Relaxed surfaces of N5Zr6Au2 (R-3m)

Miller indices refer to the conventional cell with roughly a = 3.3 Å, c = 59.0 Å. A slab's termination, or an adsorbate's site, needn't be the most stable one. Unless it was free, the lattice is the bulk crystal's, which may come from another functional.

A (0001) slab (2 Au, 5 N and 6 Zr atoms), relaxed in r2SCAN:
13
Lattice="3.2622 0 0 -1.6311 2.8251 0 0 0 32.4138" pbc="T T F"
Au 0 0 7.535
Zr 1.631 0.942 9.672
N 0 1.883 10.946
Zr 0 0 12.232
N 1.631 0.942 13.578
Zr 0 1.883 14.916
N 0 0 16.207
Zr 1.631 0.942 17.498
N 0 1.883 18.836
Zr 0 0 20.181
N 1.631 0.942 21.468
Zr 0 1.883 22.742
Au 0 0 24.878

A (0001) slab with F added as an adsorbate (8 Au, 1 F, 20 N and 24 Zr atoms), relaxed in r2SCAN with the first 28 atoms held:
53
Lattice="6.5243 0 0 -3.2622 5.6502 0 0 0 32.4138" pbc="T T F"
Au 0 0 6.285
Au 3.262 0 6.285
Au -1.631 2.825 6.285
Au 1.631 2.825 6.285
Zr 1.631 0.942 8.422
Zr 4.893 0.942 8.422
Zr 0 3.767 8.422
Zr 3.262 3.767 8.422
N 0 1.883 9.696
N 3.262 1.883 9.696
N -1.631 4.709 9.696
N 1.631 4.709 9.696
Zr 0 0 10.982
Zr 3.262 0 10.982
Zr -1.631 2.825 10.982
Zr 1.631 2.825 10.982
N 1.631 0.942 12.328
N 4.893 0.942 12.328
N 0 3.767 12.328
N 3.262 3.767 12.328
Zr 0 1.883 13.666
Zr 3.262 1.883 13.666
Zr -1.631 4.709 13.666
Zr 1.631 4.709 13.666
N 0 0 14.957
N 3.262 0 14.957
N -1.631 2.825 14.957
N 1.631 2.825 14.957
Zr 1.63 0.941 16.255
Zr 4.894 0.941 16.255
Zr 0 3.767 16.258
Zr 3.262 3.768 16.255
N 0 1.887 17.58
N 3.262 1.883 17.583
N -1.628 4.707 17.58
N 1.628 4.707 17.58
Zr 0 0 18.928
Zr 3.262 0.007 18.944
Zr 1.637 2.822 18.944
Zr 4.887 2.822 18.944
N 1.632 0.942 20.237
N 4.892 0.942 20.237
N 0 3.767 20.23
N 3.262 3.765 20.237
Zr 0 1.876 21.464
Zr 3.262 1.883 21.544
Zr -1.637 4.712 21.464
Zr 1.637 4.712 21.464
Au 0 0 23.599
Au -1.578 2.856 23.598
Au 1.578 2.856 23.598
Au 0 5.589 23.598
F 0 3.767 25.18

A (0001) slab with F added as an adsorbate (8 Au, 1 F, 20 N and 24 Zr atoms), relaxed in r2SCAN with the first 28 atoms held:
53
Lattice="6.5243 0 0 -3.2622 5.6502 0 0 0 32.4138" pbc="T T F"
Au 0 0 6.285
Au 3.262 0 6.285
Au -1.631 2.825 6.285
Au 1.631 2.825 6.285
Zr 1.631 0.942 8.422
Zr 4.893 0.942 8.422
Zr 0 3.767 8.422
Zr 3.262 3.767 8.422
N 0 1.883 9.696
N 3.262 1.883 9.696
N -1.631 4.709 9.696
N 1.631 4.709 9.696
Zr 0 0 10.982
Zr 3.262 0 10.982
Zr -1.631 2.825 10.982
Zr 1.631 2.825 10.982
N 1.631 0.942 12.328
N 4.893 0.942 12.328
N 0 3.767 12.328
N 3.262 3.767 12.328
Zr 0 1.883 13.666
Zr 3.262 1.883 13.666
Zr -1.631 4.709 13.666
Zr 1.631 4.709 13.666
N 0 0 14.957
N 3.262 0 14.957
N -1.631 2.825 14.957
N 1.631 2.825 14.957
Zr 1.631 0.941 16.257
Zr 4.893 0.941 16.257
Zr 0 3.767 16.257
Zr 3.262 3.767 16.258
N 0 1.883 17.581
N 3.262 1.881 17.583
N -1.629 4.71 17.583
N 1.629 4.71 17.583
Zr 1.635 2.827 18.94
Zr 4.89 2.827 18.94
Zr 3.262 5.646 18.94
Zr 3.262 0 18.955
N 1.636 0.939 20.236
N 4.889 0.939 20.236
N 0 3.772 20.236
N 3.262 3.767 20.247
Zr 0 1.883 21.435
Zr 3.262 1.904 21.504
Zr -1.649 4.698 21.504
Zr 1.649 4.698 21.504
Au 3.262 0 23.616
Au 0 0.088 23.602
Au -1.555 2.781 23.602
Au 1.555 2.781 23.602
F 0 1.883 25.237

A (0001) slab with F added as an adsorbate (8 Au, 1 F, 20 N and 24 Zr atoms), relaxed in r2SCAN with the first 28 atoms held:
53
Lattice="6.5243 0 0 -3.2622 5.6502 0 0 0 32.4138" pbc="T T F"
Au 0 0 6.285
Au 3.262 0 6.285
Au -1.631 2.825 6.285
Au 1.631 2.825 6.285
Zr 1.631 0.942 8.422
Zr 4.893 0.942 8.422
Zr 0 3.767 8.422
Zr 3.262 3.767 8.422
N 0 1.883 9.696
N 3.262 1.883 9.696
N -1.631 4.709 9.696
N 1.631 4.709 9.696
Zr 0 0 10.982
Zr 3.262 0 10.982
Zr -1.631 2.825 10.982
Zr 1.631 2.825 10.982
N 1.631 0.942 12.328
N 4.893 0.942 12.328
N 0 3.767 12.328
N 3.262 3.767 12.328
Zr 0 1.883 13.666
Zr 3.262 1.883 13.666
Zr -1.631 4.709 13.666
Zr 1.631 4.709 13.666
N 0 0 14.957
N 3.262 0 14.957
N -1.631 2.825 14.957
N 1.631 2.825 14.957
Zr 1.633 0.943 16.258
Zr 4.892 0.943 16.258
Zr 0 3.767 16.253
Zr 3.262 3.765 16.258
N 0 1.883 17.581
N 3.262 1.883 17.585
N -1.631 4.709 17.581
N 1.631 4.709 17.581
Zr 0 0 18.941
Zr -1.627 2.828 18.939
Zr 1.627 2.828 18.939
Zr 0 5.645 18.939
N 1.629 0.941 20.236
N 4.895 0.941 20.236
N 0 3.767 20.241
N 3.262 3.769 20.236
Zr 0 1.87 21.485
Zr 3.262 1.883 21.465
Zr -1.643 4.715 21.485
Zr 1.643 4.715 21.485
Au 0 0 23.596
Au 3.262 0.009 23.606
Au 1.639 2.821 23.606
Au 4.885 2.821 23.606
F 0 0 25.63
